Relaxed point defects in BeZnP4 (Pbca)

Each is one defect in a periodic cell, named by the atoms that it adds and removes. Nearby atoms may have rearranged, and its site needn't be the most stable one. Unless it was free, the lattice is the bulk crystal's, which may come from another functional.

One interstitial Zn atom (Be32P128Zn33, charge +2), relaxed in r2SCAN:
193
Lattice="0 0 14.6483 0 -13.9559 7.3241 16.7487 0 0" pbc="T T T"
P 16.267 -1.72 0.909
P 5.294 -0.441 0.904
P 14.858 -0.045 0.914
P 0.487 -5.202 2.749
P 1.902 -3.53 2.716
Zn 13.612 -2.897 2.743
Be 0.664 -1.761 2.744
P 7.867 -1.714 2.748
P 6.453 -0.04 2.714
P 11.374 -3.861 2.756
P 6.49 -3.438 2.774
Zn 11.276 -1.436 2.75
P 13.717 -0.402 2.754
Be 9.028 -8.713 4.575
Zn 5.117 -7.657 4.576
P 14.888 -7.035 4.56
P 10.273 -6.927 4.615
P 3.069 -6.539 4.57
P 8.826 -5.285 4.582
Be 16.103 -5.231 4.585
Zn 3.241 -4.16 4.574
P 10.181 -3.562 4.609
P 14.856 -3.457 4.64
P 5.296 -3.047 4.574
P 16.265 -1.779 4.58
Be 8.977 -1.739 4.606
Zn 5.112 -0.664 4.581
P 14.89 -0.061 4.584
Be 7.719 -12.207 6.407
Zn 11.63 -11.118 6.394
P 1.874 -10.521 6.429
P 6.476 -10.43 6.384
P 13.681 -10.016 6.412
Be 0.664 -8.706 6.404
P 7.878 -8.747 6.407
Zn 13.509 -7.635 6.408
P 6.487 -7.039 6.433
P 1.904 -6.938 6.38
P 11.446 -6.529 6.421
P 0.495 -5.26 6.414
Be 7.69 -5.226 6.421
Zn 11.621 -4.158 6.447
P 1.877 -3.546 6.433
P 6.458 -3.451 6.384
P 13.668 -3.044 6.432
P 7.863 -1.77 6.431
Be 0.67 -1.73 6.415
Zn 13.516 -0.672 6.438
P 6.489 -0.051 6.435
P 10.264 -13.915 8.197
Zn 3.236 -13.29 8.243
Be 16.096 -12.215 8.241
P 3.068 -10.912 8.23
P 10.261 -10.499 8.245
P 14.88 -10.404 8.211
Zn 5.123 -9.809 8.241
Be 9.012 -8.724 8.232
P 16.265 -8.688 8.235
P 5.294 -7.429 8.236
P 10.24 -6.921 8.217
Zn 3.241 -6.316 8.246
P 8.853 -5.207 8.241
Be 16.097 -5.246 8.242
P 3.07 -3.934 8.235
P 14.88 -3.433 8.223
Zn 5.119 -2.822 8.249
Be 9.028 -1.758 8.249
P 16.264 -1.719 8.241
P 5.298 -0.44 8.238
P 8.871 -12.186 8.267
P 14.856 -7.011 8.262
P 10.263 -3.53 8.28
P 14.855 -0.042 8.277
P 1.904 -10.506 10.039
P 6.463 -7.022 10.039
P 1.905 -3.529 10.042
P 6.468 -0.037 10.042
P 1.863 -13.899 10.096
Zn 11.773 -12.996 10.078
P 0.486 -12.177 10.071
Be 7.694 -12.232 10.067
P 11.42 -10.745 10.08
P 6.504 -10.411 10.095
Zn 13.545 -9.753 10.068
Be 0.662 -8.735 10.065
P 7.883 -8.692 10.071
P 13.687 -7.389 10.075
P 1.868 -6.921 10.097
Zn 11.616 -6.312 10.076
Be 7.703 -5.251 10.068
P 0.489 -5.2 10.073
P 11.439 -3.93 10.082
P 6.502 -3.431 10.093
Zn 13.498 -2.828 10.075
Be 0.665 -1.761 10.068
P 7.882 -1.711 10.073
P 13.68 -0.447 10.079
P 3.061 -13.514 11.894
P 8.868 -12.245 11.872
Be 16.097 -12.184 11.905
Zn 3.241 -11.132 11.897
P 10.225 -10.514 11.904
P 14.848 -10.419 11.931
P 5.303 -10.034 11.894
Be 9.013 -8.692 11.911
P 16.268 -8.747 11.898
Zn 5.119 -7.65 11.893
P 14.89 -7.026 11.875
P 10.271 -6.934 11.933
P 3.069 -6.537 11.894
P 8.851 -5.265 11.898
Be 16.098 -5.216 11.906
Zn 3.244 -4.157 11.894
P 10.229 -3.546 11.873
P 14.849 -3.449 11.925
P 5.296 -3.044 11.886
P 16.264 -1.777 11.898
Be 9.028 -1.728 11.899
Zn 5.116 -0.662 11.892
P 14.888 -0.056 11.869
P 10.297 -13.927 11.953
P 1.901 -13.913 13.708
P 0.489 -12.238 13.737
Be 7.718 -12.211 13.73
Zn 11.632 -11.115 13.746
P 6.478 -10.435 13.696
P 13.681 -10.014 13.738
Be 0.664 -8.707 13.728
P 7.88 -8.749 13.736
Zn 13.509 -7.633 13.721
P 1.906 -6.938 13.706
P 11.444 -6.531 13.736
P 0.496 -5.261 13.731
Be 7.688 -5.226 13.715
Zn 11.622 -4.16 13.702
P 6.455 -3.451 13.697
P 13.669 -3.045 13.726
P 7.862 -1.771 13.713
Be 0.671 -1.73 13.719
Zn 13.517 -0.671 13.707
P 11.473 -13.51 13.756
P 1.874 -10.522 13.757
P 6.489 -7.042 13.753
P 1.877 -3.545 13.756
P 6.491 -0.049 13.752
P 10.247 -13.902 15.54
P 14.877 -10.407 15.538
P 10.239 -6.913 15.535
P 10.216 -3.546 15.542
P 14.891 -3.442 15.505
Be 8.976 -1.771 15.54
Zn 3.239 -13.293 15.574
P 8.864 -12.188 15.558
Be 16.091 -12.222 15.568
P 3.072 -10.914 15.555
P 10.277 -10.513 15.597
Zn 5.131 -9.817 15.566
Be 9.028 -8.745 15.569
P 16.265 -8.697 15.559
P 5.295 -7.433 15.555
P 14.854 -7.021 15.578
Zn 3.241 -6.32 15.571
Be 16.104 -5.263 15.562
P 8.825 -5.226 15.557
P 3.07 -3.936 15.558
Zn 5.118 -2.825 15.562
P 1.864 -13.898 17.422
Zn 11.634 -13.291 17.399
P 0.488 -12.176 17.395
Be 7.715 -12.231 17.392
P 11.451 -10.912 17.402
P 1.907 -10.506 17.363
P 6.509 -10.418 17.419
Zn 13.508 -9.802 17.397
Be 0.662 -8.739 17.389
P 7.885 -8.695 17.395
P 13.704 -7.41 17.399
P 6.458 -7.03 17.364
P 1.866 -6.924 17.423
Zn 11.616 -6.417 17.395
Be 7.685 -5.258 17.393
P 3.066 -13.512 19.215
P 8.863 -12.245 19.228
Be 16.092 -12.192 19.226
Zn 3.246 -11.132 19.218
P 10.244 -10.527 19.198
P 5.31 -10.038 19.22
P 16.267 -8.754 19.222
P 10.279 -13.917 19.258
P 14.848 -10.423 19.253
P 1.902 -13.913 21.026
P 11.472 -13.511 21.05
P 0.489 -12.237 21.054
